Relaxed structures from a DFT study of the hcp Ru(0001) / 7.1 O atoms per nm² / fcc Rh(111) junction

They can include metastable forms and reference structures, such as a clean host or a free molecule. Learned potentials proposed many of the starting structures, and made any amorphous part.

The stack (O4Rh45Ru44), relaxed in r2SCAN under constraints:
93
Lattice="8.0879 0 0 -4.0439 7.0043 0 0 0 34" pbc="T T F"
Ru 0 1.557 6.5
Ru 2.696 1.557 6.5
Ru 5.392 1.557 6.5
Ru -1.348 3.891 6.5
Ru 1.348 3.891 6.5
Ru 4.044 3.891 6.5
Ru -2.696 6.226 6.5
Ru 0 6.226 6.5
Ru 2.696 6.226 6.5
Ru 0 0 8.635
Ru 2.696 0 8.635
Ru 5.392 0 8.635
Ru -1.348 2.335 8.635
Ru 1.348 2.335 8.635
Ru 4.044 2.335 8.635
Ru -2.696 4.67 8.635
Ru 0 4.67 8.635
Ru 2.696 4.67 8.635
Ru 0 1.557 10.724
Ru 2.688 1.563 10.769
Ru 5.399 1.563 10.769
Ru -1.35 3.881 10.77
Ru 1.349 3.881 10.77
Ru 4.044 3.892 10.765
Ru -2.706 6.229 10.77
Ru 0 6.227 10.751
Ru 2.705 6.229 10.77
Ru 2.63 0.037 12.88
Ru 5.456 0.037 12.88
Ru 4.043 2.353 12.93
Ru -0.001 4.595 12.879
Ru 2.711 4.66 12.929
Ru 5.375 4.66 12.929
Ru 1.348 2.336 12.964
Ru 6.738 2.336 12.964
Ru 4.043 7.003 12.963
O -0.001 6.227 13.911
Ru 2.7 1.654 15.05
Ru 5.386 1.654 15.05
Ru -0.001 1.557 15.133
Ru -1.436 3.847 15.05
Ru 1.434 3.847 15.05
Ru -2.779 6.173 15.051
Ru 2.778 6.173 15.051
Ru 4.043 3.891 15.18
O -0.001 4.792 15.896
O -1.242 6.944 15.895
O 1.241 6.944 15.895
Rh -0.001 0.01 17.385
Rh -1.341 2.332 17.383
Rh 1.339 2.332 17.383
Rh 4.043 2.363 17.392
Rh 2.719 4.657 17.393
Rh 5.368 4.657 17.393
Rh 2.677 0.011 17.788
Rh 5.41 0.011 17.788
Rh -0.001 4.649 17.788
Rh 2.696 3.113 19.688
Rh 5.39 3.113 19.688
Rh 4.043 5.445 19.687
Rh 1.312 0.797 19.785
Rh 4.043 0.818 19.824
Rh 6.775 0.797 19.785
Rh -0.001 3.07 19.783
Rh -1.383 5.427 19.824
Rh 1.381 5.427 19.824
Rh 1.355 2.336 21.973
Rh 4.043 2.343 21.969
Rh 6.731 2.336 21.973
Rh -0.001 4.662 21.994
Rh 2.705 4.66 21.97
Rh 5.381 4.66 21.97
Rh -1.352 7.003 21.994
Rh 1.351 7.003 21.994
Rh 4.043 6.992 21.973
Rh -0.001 1.556 24.136
Rh 2.695 1.556 24.136
Rh 5.391 1.556 24.136
Rh -1.349 3.891 24.136
Rh 1.347 3.891 24.136
Rh 4.043 3.891 24.136
Rh -2.697 6.226 24.136
Rh -0.001 6.226 24.136
Rh 2.695 6.226 24.136
Rh 1.347 0.778 26.327
Rh 4.043 0.778 26.327
Rh 6.739 0.778 26.327
Rh -0.001 3.113 26.327
Rh 2.695 3.113 26.327
Rh 5.391 3.113 26.327
Rh -1.349 5.447 26.327
Rh 1.347 5.447 26.327
Rh 4.043 5.447 26.327

The stack (O4Rh45Ru44), relaxed in r2SCAN under constraints:
93
Lattice="8.0879 0 0 -4.0439 7.0043 0 0 0 34" pbc="T T F"
Ru 0 1.557 6.5
Ru 2.696 1.557 6.5
Ru 5.392 1.557 6.5
Ru -1.348 3.891 6.5
Ru 1.348 3.891 6.5
Ru 4.044 3.891 6.5
Ru -2.696 6.226 6.5
Ru 0 6.226 6.5
Ru 2.696 6.226 6.5
Ru 0 0 8.635
Ru 2.696 0 8.635
Ru 5.392 0 8.635
Ru -1.348 2.335 8.635
Ru 1.348 2.335 8.635
Ru 4.044 2.335 8.635
Ru -2.696 4.67 8.635
Ru 0 4.67 8.635
Ru 2.696 4.67 8.635
Ru 0 1.557 10.722
Ru 2.689 1.564 10.771
Ru 5.399 1.565 10.771
Ru -1.351 3.882 10.771
Ru 1.351 3.882 10.771
Ru 4.044 3.892 10.762
Ru -2.706 6.229 10.772
Ru 0 6.227 10.752
Ru 2.706 6.229 10.772
Ru 2.63 0.038 12.879
Ru 5.458 0.038 12.879
Ru 4.044 2.353 12.934
Ru 0 4.594 12.878
Ru 2.712 4.661 12.933
Ru 5.376 4.661 12.933
Ru 0 0.001 12.964
Ru -1.347 2.335 12.965
Ru 1.347 2.335 12.965
O 0 6.226 13.905
Ru 2.702 1.654 15.048
Ru 5.386 1.654 15.048
Ru -1.436 3.849 15.048
Ru 1.436 3.849 15.048
Ru -2.777 6.173 15.048
Ru 2.777 6.173 15.048
Ru 0 1.558 15.136
Ru 4.044 3.892 15.143
O 0 4.793 15.89
O -1.24 6.942 15.889
O 1.24 6.942 15.889
Rh 0 0.008 17.378
Rh -1.345 2.338 17.377
Rh 1.345 2.338 17.377
Rh 4.044 2.354 17.388
Rh 2.71 4.665 17.386
Rh 5.378 4.665 17.386
Rh 2.684 0.012 17.787
Rh 5.404 0.012 17.787
Rh 0 4.66 17.787
Rh 0 1.559 19.675
Rh 4.044 3.895 19.726
Rh 2.701 1.61 19.772
Rh 5.388 1.61 19.772
Rh -1.393 3.873 19.773
Rh 1.393 3.873 19.773
Rh -2.736 6.199 19.772
Rh 2.736 6.199 19.772
Rh 0 6.23 19.865
Rh 0 0.016 21.962
Rh 2.687 0.01 21.984
Rh 5.401 0.01 21.984
Rh -1.34 2.336 21.963
Rh 1.34 2.336 21.963
Rh 4.044 2.338 21.971
Rh -2.695 4.676 21.97
Rh 0 4.665 21.984
Rh 2.695 4.676 21.97
Rh 1.348 0.78 24.131
Rh 4.044 0.78 24.131
Rh 6.74 0.78 24.131
Rh 0 3.115 24.131
Rh 2.696 3.115 24.131
Rh 5.392 3.115 24.131
Rh -1.348 5.45 24.131
Rh 1.348 5.45 24.131
Rh 4.044 5.45 24.131
Rh 0 1.558 26.321
Rh 2.696 1.558 26.321
Rh 5.392 1.558 26.321
Rh -1.348 3.893 26.321
Rh 1.348 3.893 26.321
Rh 4.044 3.893 26.321
Rh -2.696 6.228 26.321
Rh 0 6.228 26.321
Rh 2.696 6.228 26.321

The stack (O4Rh45Ru44), relaxed in r2SCAN under constraints:
93
Lattice="8.0879 0 0 -4.0439 7.0043 0 0 0 34" pbc="T T F"
Ru 0 1.557 6.5
Ru 2.696 1.557 6.5
Ru 5.392 1.557 6.5
Ru -1.348 3.891 6.5
Ru 1.348 3.891 6.5
Ru 4.044 3.891 6.5
Ru -2.696 6.226 6.5
Ru 0 6.226 6.5
Ru 2.696 6.226 6.5
Ru 0 0 8.635
Ru 2.696 0 8.635
Ru 5.392 0 8.635
Ru -1.348 2.335 8.635
Ru 1.348 2.335 8.635
Ru 4.044 2.335 8.635
Ru -2.696 4.67 8.635
Ru 0 4.67 8.635
Ru 2.696 4.67 8.635
Ru 0.003 6.228 10.722
Ru 2.695 1.548 10.771
Ru 5.397 1.548 10.771
Ru 0.002 1.559 10.764
Ru -1.335 3.896 10.772
Ru 1.34 3.896 10.772
Ru 4.046 3.893 10.753
Ru -2.686 6.236 10.771
Ru 2.691 6.236 10.771
Ru 0.005 0.021 12.936
Ru -1.328 2.329 12.935
Ru 1.337 2.329 12.934
Ru 4.049 2.26 12.877
Ru -2.624 4.711 12.877
Ru 2.633 4.712 12.877
Ru 2.701 0.004 12.966
Ru 5.396 0.004 12.966
Ru 0.005 4.673 12.966
O 4.049 3.895 13.9
Ru 2.611 1.517 15.05
Ru 5.487 1.517 15.05
Ru -1.26 3.84 15.05
Ru 1.27 3.84 15.05
Ru -2.697 6.329 15.049
Ru 2.708 6.329 15.049
Ru 0.005 6.231 15.134
Ru 0.005 1.561 15.153
O 4.049 2.463 15.878
O 2.808 4.611 15.878
O 5.29 4.611 15.878
Rh 0.005 0.025 17.413
Rh 2.706 0.002 17.401
Rh 5.392 0.002 17.401
Rh -1.325 2.329 17.412
Rh 1.335 2.328 17.412
Rh 0.005 4.68 17.403
Rh 4.049 2.332 17.778
Rh -2.684 4.678 17.779
Rh 2.694 4.678 17.779
Rh 0.005 1.56 19.74
Rh 0.005 6.229 19.685
Rh 2.669 1.543 19.775
Rh 5.429 1.543 19.774
Rh -1.314 3.873 19.774
Rh 1.323 3.873 19.774
Rh -2.693 6.266 19.773
Rh 2.702 6.266 19.773
Rh 4.048 3.895 19.859
Rh 1.346 0.781 21.981
Rh 4.048 0.771 21.954
Rh 6.748 0.781 21.981
Rh 0.003 3.108 21.98
Rh 2.688 3.106 21.984
Rh 5.407 3.106 21.984
Rh -1.338 5.452 21.954
Rh 1.345 5.452 21.955
Rh 4.047 5.462 21.985
Rh 0.002 0.003 24.138
Rh 2.698 0.003 24.138
Rh 5.394 0.003 24.138
Rh -1.346 2.338 24.138
Rh 1.35 2.338 24.138
Rh 4.046 2.338 24.138
Rh -2.694 4.672 24.138
Rh 0.002 4.672 24.138
Rh 2.698 4.672 24.138
Rh 0.002 1.559 26.329
Rh 2.698 1.559 26.329
Rh 5.394 1.559 26.329
Rh -1.346 3.894 26.329
Rh 1.35 3.894 26.329
Rh 4.046 3.894 26.329
Rh -2.694 6.229 26.329
Rh 0.002 6.229 26.329
Rh 2.698 6.229 26.329

The stack (O4Rh45Ru44), relaxed in r2SCAN under constraints:
93
Lattice="8.0879 0 0 -4.0439 7.0043 0 0 0 34" pbc="T T F"
Ru 0 1.557 6.5
Ru 2.696 1.557 6.5
Ru 5.392 1.557 6.5
Ru -1.348 3.891 6.5
Ru 1.348 3.891 6.5
Ru 4.044 3.891 6.5
Ru -2.696 6.226 6.5
Ru 0 6.226 6.5
Ru 2.696 6.226 6.5
Ru 0 0 8.635
Ru 2.696 0 8.635
Ru 5.392 0 8.635
Ru -1.348 2.335 8.635
Ru 1.348 2.335 8.635
Ru 4.044 2.335 8.635
Ru -2.696 4.67 8.635
Ru 0 4.67 8.635
Ru 2.696 4.67 8.635
Ru 0 1.557 10.727
Ru 0 6.226 10.726
Ru 2.694 1.563 10.77
Ru 5.394 1.563 10.77
Ru -1.353 3.886 10.77
Ru 1.353 3.886 10.77
Ru 4.044 3.891 10.794
Ru -2.702 6.225 10.77
Ru 2.702 6.225 10.77
Ru 2.636 0.034 12.879
Ru 5.451 0.034 12.879
Ru 1.355 2.339 12.927
Ru 6.733 2.339 12.927
Ru 4.044 2.354 12.939
Ru 0 4.601 12.879
Ru 2.712 4.66 12.939
Ru 5.376 4.66 12.938
Ru 4.044 6.995 12.926
O 0 6.226 13.91
Ru 0 1.557 15.071
Ru 2.561 1.61 15.066
Ru 5.527 1.61 15.066
Ru -1.328 3.746 15.068
Ru 1.328 3.747 15.068
Ru -2.811 6.316 15.068
Ru 2.811 6.316 15.067
Ru 4.044 3.889 15.167
O 4.044 0.654 15.827
O -1.24 5.51 15.826
O 1.24 5.51 15.826
Rh 1.336 0.783 17.395
Rh 6.752 0.783 17.395
Rh 0 3.097 17.395
Rh 2.695 3.11 17.38
Rh 5.393 3.11 17.38
Rh 4.044 5.448 17.381
Rh 4.044 0.783 17.733
Rh -1.355 5.441 17.733
Rh 1.355 5.441 17.733
Rh 0 1.553 19.697
Rh 4.044 3.889 19.661
Rh 2.66 1.574 19.752
Rh 5.428 1.574 19.752
Rh -1.348 3.846 19.75
Rh 1.348 3.847 19.75
Rh -2.731 6.244 19.752
Rh 0 6.223 19.83
Rh 2.731 6.244 19.752
Rh 1.349 0.773 21.945
Rh 6.739 0.773 21.944
Rh 0 3.109 21.945
Rh 2.702 3.112 21.942
Rh 5.386 3.112 21.942
Rh 4.044 5.435 21.942
Rh 4.044 0.782 21.96
Rh -1.355 5.44 21.961
Rh 1.355 5.44 21.961
Rh -1.348 2.334 24.107
Rh 1.348 2.334 24.107
Rh 4.044 2.334 24.107
Rh -2.696 4.668 24.107
Rh 0 4.668 24.107
Rh 2.696 4.668 24.107
Rh -4.044 7.003 24.107
Rh -1.348 7.003 24.107
Rh 1.348 7.003 24.107
Rh 0 1.555 26.298
Rh 2.696 1.555 26.298
Rh 5.392 1.555 26.298
Rh -1.348 3.89 26.298
Rh 1.348 3.89 26.298
Rh 4.044 3.89 26.298
Rh -2.696 6.225 26.298
Rh 0 6.225 26.298
Rh 2.696 6.225 26.298

The stack (O4Rh45Ru44), relaxed in r2SCAN under constraints:
93
Lattice="8.0879 0 0 -4.0439 7.0043 0 0 0 34" pbc="T T F"
Ru 0 1.557 6.5
Ru 2.696 1.557 6.5
Ru 5.392 1.557 6.5
Ru -1.348 3.891 6.5
Ru 1.348 3.891 6.5
Ru 4.044 3.891 6.5
Ru -2.696 6.226 6.5
Ru 0 6.226 6.5
Ru 2.696 6.226 6.5
Ru 0 0 8.635
Ru 2.696 0 8.635
Ru 5.392 0 8.635
Ru -1.348 2.335 8.635
Ru 1.348 2.335 8.635
Ru 4.044 2.335 8.635
Ru -2.696 4.67 8.635
Ru 0 4.67 8.635
Ru 2.696 4.67 8.635
Ru -0.001 1.558 10.748
Ru -1.355 3.887 10.738
Ru -2.694 6.223 10.748
Ru 2.697 1.557 10.796
Ru 5.394 1.562 10.759
Ru 1.347 3.889 10.764
Ru 4.05 3.889 10.758
Ru -0.004 6.225 10.763
Ru 2.701 6.23 10.761
Ru 0.011 0.006 12.907
Ru 2.698 0.022 12.884
Ru 5.41 0.011 12.888
Ru 1.368 2.325 12.883
Ru 4.032 2.328 12.88
Ru 6.74 2.323 12.946
Ru -0.011 4.664 12.887
Ru 2.715 4.681 12.888
Ru 5.383 4.675 12.947
Ru 1.432 3.929 14.944
Ru 0.075 6.281 14.945
Ru -0.08 1.492 15.04
Ru 5.453 1.472 15.037
Ru -1.501 3.803 15.043
Ru 4.001 3.986 15.036
Ru -2.793 6.189 15.04
Ru 2.719 6.24 15.208
O 2.677 0.09 15.929
O 1.417 2.275 15.929
O 3.901 2.252 15.882
O -0.076 4.626 16.023
Rh 6.685 2.302 17.472
Rh 5.338 4.637 17.471
Rh 2.661 4.668 17.451
Rh 1.33 6.975 17.452
Rh 3.984 6.968 17.472
Rh 4.026 2.325 17.811
Rh 1.293 2.317 17.857
Rh -0.059 4.636 17.94
Rh -1.393 6.966 17.858
Rh 6.72 0.768 19.796
Rh 4.024 5.441 19.797
Rh 1.307 0.757 19.928
Rh 4.048 0.764 19.892
Rh 2.685 3.128 19.891
Rh 5.398 3.119 19.857
Rh 1.36 5.458 19.878
Rh -0.031 3.074 19.953
Rh -1.398 5.442 19.953
Rh -0.028 1.538 22.104
Rh 2.683 1.552 22.099
Rh 5.384 1.552 22.073
Rh -1.37 3.881 22.119
Rh 1.334 3.889 22.095
Rh 4.034 3.889 22.072
Rh -2.725 6.214 22.104
Rh -0.011 6.217 22.097
Rh 2.687 6.223 22.068
Rh 1.329 2.323 24.256
Rh 4.025 2.323 24.256
Rh 6.721 2.323 24.256
Rh -0.019 4.658 24.256
Rh 2.677 4.658 24.256
Rh 5.373 4.658 24.256
Rh -1.367 6.992 24.256
Rh 1.329 6.992 24.256
Rh 4.025 6.992 24.256
Rh 1.329 0.766 26.447
Rh 4.025 0.766 26.447
Rh 6.721 0.766 26.447
Rh -0.019 3.101 26.447
Rh 2.677 3.101 26.447
Rh 5.373 3.101 26.447
Rh -1.367 5.436 26.447
Rh 1.329 5.436 26.447
Rh 4.025 5.436 26.447

The stack (O4Rh45Ru44), relaxed in r2SCAN under constraints:
93
Lattice="8.0879 0 0 -4.0439 7.0043 0 0 0 34" pbc="T T F"
Ru 0 1.557 6.5
Ru 2.696 1.557 6.5
Ru 5.392 1.557 6.5
Ru -1.348 3.891 6.5
Ru 1.348 3.891 6.5
Ru 4.044 3.891 6.5
Ru -2.696 6.226 6.5
Ru 0 6.226 6.5
Ru 2.696 6.226 6.5
Ru 0 0 8.635
Ru 2.696 0 8.635
Ru 5.392 0 8.635
Ru -1.348 2.335 8.635
Ru 1.348 2.335 8.635
Ru 4.044 2.335 8.635
Ru -2.696 4.67 8.635
Ru 0 4.67 8.635
Ru 2.696 4.67 8.635
Ru -1.348 3.891 10.727
Ru 0.001 1.557 10.761
Ru 2.696 1.556 10.793
Ru 5.391 1.557 10.761
Ru 1.348 3.889 10.76
Ru 4.044 3.889 10.76
Ru -2.694 6.226 10.761
Ru -0.002 6.226 10.761
Ru 2.696 6.227 10.784
Ru 0.005 0.002 12.92
Ru 2.696 0.023 12.884
Ru 5.388 0.002 12.92
Ru 1.368 2.324 12.883
Ru 4.024 2.324 12.883
Ru 6.74 2.299 12.894
Ru 0.032 4.689 12.894
Ru 2.696 4.666 12.92
Ru 5.36 4.689 12.894
Ru -1.347 3.892 14.82
Ru -0.077 1.492 15.021
Ru 5.47 1.492 15.021
Ru 1.367 3.991 15.02
Ru 4.027 3.991 15.02
Ru -2.79 6.192 15.021
Ru 0.096 6.192 15.021
Ru 2.697 6.227 15.192
O 2.697 0.094 15.891
O 1.429 2.29 15.891
O 3.965 2.289 15.891
O -1.346 3.892 16.75
Rh 2.698 4.69 17.465
Rh 1.366 6.996 17.464
Rh 4.029 6.995 17.464
Rh 6.742 2.153 17.615
Rh 0.158 4.762 17.615
Rh 5.237 4.762 17.615
Rh 2.698 0.002 17.82
Rh 1.35 2.337 17.82
Rh 4.045 2.337 17.82
Rh 6.742 0.768 19.825
Rh 1.363 5.459 19.822
Rh 4.032 5.459 19.822
Rh 1.331 0.77 19.881
Rh 4.065 0.77 19.881
Rh -0.015 3.125 19.877
Rh 2.698 3.138 19.881
Rh 5.41 3.125 19.877
Rh -1.346 5.431 19.876
Rh -0.009 1.555 22.06
Rh 2.697 1.561 22.076
Rh 5.404 1.555 22.06
Rh -1.346 3.896 22.08
Rh 1.348 3.907 22.061
Rh 4.046 3.907 22.061
Rh -2.702 6.223 22.061
Rh 0.009 6.223 22.06
Rh 2.697 6.23 22.065
Rh 0.001 0.002 24.228
Rh 2.697 0.002 24.228
Rh 5.393 0.002 24.228
Rh -1.347 2.336 24.228
Rh 1.349 2.336 24.228
Rh 4.045 2.336 24.228
Rh -2.695 4.671 24.228
Rh 0.001 4.671 24.228
Rh 2.697 4.671 24.228
Rh 1.349 0.78 26.419
Rh 4.045 0.78 26.419
Rh 6.741 0.78 26.419
Rh 0.001 3.115 26.419
Rh 2.697 3.115 26.419
Rh 5.393 3.115 26.419
Rh -1.347 5.449 26.419
Rh 1.349 5.449 26.419
Rh 4.045 5.449 26.419

The stack (O4Rh44Ru44), relaxed in r2SCAN under constraints:
92
Lattice="8.0879 0 0 -4.0439 7.0043 0 0 0 34" pbc="T T F"
Ru 0 1.557 6.5
Ru 2.696 1.557 6.5
Ru 5.392 1.557 6.5
Ru -1.348 3.891 6.5
Ru 1.348 3.891 6.5
Ru 4.044 3.891 6.5
Ru -2.696 6.226 6.5
Ru 0 6.226 6.5
Ru 2.696 6.226 6.5
Ru 0 0 8.635
Ru 2.696 0 8.635
Ru 5.392 0 8.635
Ru -1.348 2.335 8.635
Ru 1.348 2.335 8.635
Ru 4.044 2.335 8.635
Ru -2.696 4.67 8.635
Ru 0 4.67 8.635
Ru 2.696 4.67 8.635
Ru -0.002 1.554 10.73
Ru 0 6.23 10.75
Ru 2.693 1.56 10.779
Ru 5.395 1.564 10.775
Ru -1.351 3.891 10.771
Ru 1.349 3.888 10.768
Ru 4.043 3.891 10.766
Ru -2.704 6.228 10.774
Ru 2.701 6.229 10.773
Ru 0.005 0.002 12.912
Ru 2.63 0.032 12.914
Ru 5.456 0.037 12.905
Ru -1.345 2.332 12.929
Ru 1.341 2.327 12.923
Ru 4.042 2.33 12.93
Ru 0.002 4.624 12.885
Ru 2.716 4.661 12.935
Ru 5.37 4.668 12.932
O 0.004 6.258 13.972
Ru -1.443 3.844 15.007
Ru 1.434 3.803 15.007
Ru -0.01 1.546 15.069
Ru 2.613 1.565 15.079
Ru 5.463 1.602 15.06
Ru 4.051 3.879 15.07
Ru -2.794 6.186 15.09
Ru 2.775 6.198 15.065
O 0.024 4.871 15.771
O 4.03 0.673 16.176
O 2.069 6.424 16.9
Rh 1.281 2.302 17.333
Rh 6.728 2.33 17.327
Rh 2.662 4.59 17.325
Rh 5.359 4.62 17.304
Rh 3.962 6.99 17.339
Rh 4.037 2.307 17.376
Rh -1.467 6.921 17.387
Rh -0.076 4.65 17.649
Rh -0.087 1.51 19.57
Rh 2.638 1.514 19.591
Rh 5.323 1.497 19.56
Rh -1.454 3.821 19.618
Rh 1.299 3.84 19.625
Rh 3.98 3.822 19.559
Rh -2.763 6.178 19.557
Rh -0.072 6.212 19.623
Rh 2.626 6.177 19.624
Rh 1.274 0.727 21.777
Rh 3.976 0.738 21.793
Rh 6.672 0.731 21.78
Rh -0.071 3.064 21.792
Rh 2.637 3.066 21.79
Rh 5.311 3.065 21.801
Rh -1.429 5.405 21.796
Rh 1.277 5.403 21.795
Rh 3.972 5.405 21.792
Rh 1.276 2.291 23.956
Rh 3.972 2.291 23.956
Rh 6.668 2.291 23.956
Rh -0.072 4.626 23.956
Rh 2.624 4.626 23.956
Rh 5.32 4.626 23.956
Rh -1.42 6.961 23.956
Rh 1.276 6.961 23.956
Rh 3.972 6.961 23.956
Rh -0.072 1.513 26.146
Rh 2.624 1.513 26.146
Rh 5.32 1.513 26.146
Rh -1.42 3.848 26.146
Rh 1.276 3.848 26.146
Rh 3.972 3.848 26.146
Rh -2.768 6.183 26.146
Rh -0.072 6.183 26.146
Rh 2.624 6.183 26.146

The stack (O4Rh45Ru44), relaxed in r2SCAN under constraints:
93
Lattice="8.0879 0 0 -4.0439 7.0043 0 0 0 34" pbc="T T F"
Ru 0 1.557 6.5
Ru 2.696 1.557 6.5
Ru 5.392 1.557 6.5
Ru -1.348 3.891 6.5
Ru 1.348 3.891 6.5
Ru 4.044 3.891 6.5
Ru -2.696 6.226 6.5
Ru 0 6.226 6.5
Ru 2.696 6.226 6.5
Ru 0 0 8.635
Ru 2.696 0 8.635
Ru 5.392 0 8.635
Ru -1.348 2.335 8.635
Ru 1.348 2.335 8.635
Ru 4.044 2.335 8.635
Ru -2.696 4.67 8.635
Ru 0 4.67 8.635
Ru 2.696 4.67 8.635
Ru 0.005 1.558 10.729
Ru 5.393 1.556 10.748
Ru 2.696 6.226 10.748
Ru 2.692 1.563 10.765
Ru -1.344 3.882 10.763
Ru 1.351 3.884 10.765
Ru 4.042 3.891 10.773
Ru -2.702 6.233 10.763
Ru 0.001 6.227 10.773
Ru 2.716 0 12.867
Ru 8.066 0.015 12.924
Ru 1.349 2.336 12.947
Ru 4.045 2.324 12.926
Ru 6.743 2.309 12.924
Ru -2.682 4.677 12.884
Ru 0.01 4.687 12.868
Ru 2.686 4.675 12.926
Ru 1.335 6.997 12.87
Ru 5.388 1.636 15.022
Ru -1.255 3.795 14.954
Ru 3.962 3.844 15.03
Ru 2.763 6.183 15.024
Ru -2.733 6.355 14.954
Ru -0.015 1.548 15.136
Ru 2.73 1.64 15.055
Ru 1.437 3.879 15.056
O 0.027 4.851 15.928
O -1.177 6.937 15.927
O 1.236 6.941 15.899
O -2.627 4.71 15.982
Rh 0.027 0.028 17.394
Rh -1.309 2.343 17.394
Rh 1.37 2.347 17.417
Rh 4.056 2.374 17.426
Rh 2.737 4.659 17.427
Rh 2.714 0.038 17.842
Rh 5.452 0.034 17.818
Rh 0.041 4.663 17.843
Rh -2.676 4.679 17.905
Rh 2.726 3.129 19.728
Rh 1.336 0.808 19.857
Rh 4.07 0.82 19.902
Rh 6.797 0.809 19.868
Rh 0.021 3.084 19.857
Rh 5.411 3.068 19.868
Rh 1.399 5.445 19.901
Rh 4.017 5.485 19.868
Rh -1.313 5.467 19.956
Rh 0.025 0.005 22.073
Rh 2.713 0.017 22.092
Rh 5.417 0.011 22.085
Rh -1.327 2.348 22.073
Rh 1.378 2.348 22.063
Rh 4.058 2.352 22.069
Rh -2.679 4.675 22.088
Rh 0.026 4.67 22.093
Rh 2.722 4.668 22.069
Rh 0.023 1.569 24.234
Rh 2.719 1.569 24.234
Rh 5.415 1.569 24.234
Rh -1.325 3.904 24.234
Rh 1.371 3.904 24.234
Rh 4.067 3.904 24.234
Rh -2.673 6.239 24.234
Rh 0.023 6.239 24.234
Rh 2.719 6.239 24.234
Rh 1.371 0.791 26.425
Rh 4.067 0.791 26.425
Rh 6.763 0.791 26.425
Rh 0.023 3.126 26.425
Rh 2.719 3.126 26.425
Rh 5.415 3.126 26.425
Rh -1.325 5.461 26.425
Rh 1.371 5.461 26.425
Rh 4.067 5.461 26.425

The stack (O4Rh45Ru44), relaxed in r2SCAN under constraints:
93
Lattice="8.0879 0 0 -4.0439 7.0043 0 0 0 34" pbc="T T F"
Ru 0 1.557 6.5
Ru 2.696 1.557 6.5
Ru 5.392 1.557 6.5
Ru -1.348 3.891 6.5
Ru 1.348 3.891 6.5
Ru 4.044 3.891 6.5
Ru -2.696 6.226 6.5
Ru 0 6.226 6.5
Ru 2.696 6.226 6.5
Ru 0 0 8.635
Ru 2.696 0 8.635
Ru 5.392 0 8.635
Ru -1.348 2.335 8.635
Ru 1.348 2.335 8.635
Ru 4.044 2.335 8.635
Ru -2.696 4.67 8.635
Ru 0 4.67 8.635
Ru 2.696 4.67 8.635
Ru 0 1.557 10.736
Ru 0 6.227 10.745
Ru 2.688 1.558 10.768
Ru 5.4 1.558 10.768
Ru -1.345 3.885 10.769
Ru 1.345 3.885 10.769
Ru 4.044 3.893 10.779
Ru -2.701 6.233 10.769
Ru 2.701 6.233 10.769
Ru 2.656 0.024 12.892
Ru 5.432 0.023 12.892
Ru 4.044 2.345 12.93
Ru 0 4.624 12.893
Ru 2.704 4.665 12.929
Ru 5.384 4.665 12.929
Ru 1.357 2.341 12.952
Ru 6.73 2.341 12.952
Ru 4.044 6.993 12.953
O 0 6.227 14.023
Ru 2.685 1.675 15.031
Ru 5.402 1.675 15.031
Ru -1.445 3.824 15.031
Ru 1.445 3.824 15.031
Ru -2.804 6.176 15.031
Ru 2.803 6.176 15.031
Ru 0 1.556 15.059
Ru 4.044 3.891 15.116
O 2.69 0.004 16.137
O 5.397 0.003 16.137
O 0 4.666 16.134
Rh 1.296 0.812 17.444
Rh 6.791 0.812 17.444
Rh 0 3.058 17.446
Rh 2.714 3.126 17.381
Rh 5.373 3.126 17.381
Rh 4.044 5.429 17.382
Rh 4.044 0.859 17.592
Rh -1.417 5.412 17.594
Rh 1.416 5.412 17.594
Rh 0 1.558 19.632
Rh 2.691 1.564 19.703
Rh 5.396 1.564 19.703
Rh -1.353 3.884 19.702
Rh 1.352 3.884 19.702
Rh 4.044 3.891 19.667
Rh -2.706 6.225 19.703
Rh 2.705 6.225 19.703
Rh 0 6.226 19.762
Rh 1.346 0.78 21.896
Rh 4.044 0.782 21.906
Rh 6.742 0.78 21.896
Rh 0 3.111 21.896
Rh 2.695 3.113 21.895
Rh 5.392 3.113 21.895
Rh -1.351 5.447 21.906
Rh 1.35 5.447 21.906
Rh 4.044 5.45 21.896
Rh 0 0.003 24.061
Rh 2.696 0.003 24.061
Rh 5.391 0.003 24.061
Rh -1.348 2.338 24.061
Rh 1.348 2.338 24.061
Rh 4.043 2.338 24.061
Rh -2.696 4.673 24.061
Rh 0 4.673 24.061
Rh 2.696 4.673 24.061
Rh 0 1.56 26.251
Rh 2.696 1.56 26.251
Rh 5.391 1.56 26.251
Rh -1.348 3.894 26.251
Rh 1.348 3.894 26.251
Rh 4.043 3.894 26.251
Rh -2.696 6.229 26.251
Rh 0 6.229 26.251
Rh 2.696 6.229 26.251
